Relaxed surfaces of LiGa2 (Cmmm)

Miller indices refer to the conventional cell with roughly a = 11.2 Å, b = 4.1 Å, c = 4.1 Å. A slab's termination, or an adsorbate's site, needn't be the most stable one. Unless it was free, the lattice is the bulk crystal's, which may come from another functional.

A (100) slab (12 Ga and 6 Li atoms), relaxed in r2SCAN:
18
Lattice="3.998 0 0 0 4.0094 0 0 0 29.9465" pbc="T T F"
Li 1.999 0 6.826
Ga 0 2.005 7.051
Ga 1.999 2.005 8.936
Ga 0 0 8.982
Li 1.999 0 10.914
Ga 0 2.005 10.94
Ga 1.999 2.005 12.967
Li 0 0 13.054
Ga 1.999 0 14.973
Ga 0 2.005 14.973
Li 0 0 16.892
Ga 1.999 2.005 16.979
Li 1.999 0 19.032
Ga 0 2.005 19.007
Ga 0 0 20.964
Ga 1.999 2.005 21.01
Ga 0 2.005 22.895
Li 1.999 0 23.121

A (511) slab (24 Ga and 12 Li atoms), relaxed in r2SCAN:
36
Lattice="5.6621 0 0 1.3953 9.2361 0 0 0 24.4148" pbc="T T F"
Li 4.24 5.281 7.038
Ga 1.382 5.604 7.016
Ga 2.849 7.672 7.682
Ga 5.592 7.734 7.797
Li 5.622 0.763 7.932
Ga 2.795 0.699 8.228
Li 1.416 3.206 8.594
Ga 4.233 3.056 8.899
Ga 2.832 5.429 9.464
Ga 5.669 5.442 9.459
Ga 1.439 7.751 10.097
Li 4.237 7.704 10.168
Ga 1.502 0.936 10.577
Li 4.297 0.925 10.732
Ga 2.847 3.251 11.241
Ga 5.731 3.207 11.264
Li 1.436 5.55 11.866
Ga 4.266 5.573 11.9
Li 2.83 8.089 12.549
Ga 5.663 8.066 12.515
Ga 2.802 1.197 13.151
Ga 5.687 1.152 13.174
Li 4.237 3.478 13.682
Ga 1.37 3.467 13.838
Li 5.691 5.935 14.247
Ga 2.828 5.889 14.318
Ga 1.434 8.21 14.951
Ga 4.26 8.198 14.955
Ga 4.3 1.348 15.516
Li 1.455 1.197 15.821
Ga 5.739 3.704 16.187
Li 2.912 3.641 16.483
Ga 4.337 5.905 16.617
Ga 1.418 5.967 16.733
Ga 2.885 8.036 17.399
Li 5.689 8.358 17.377
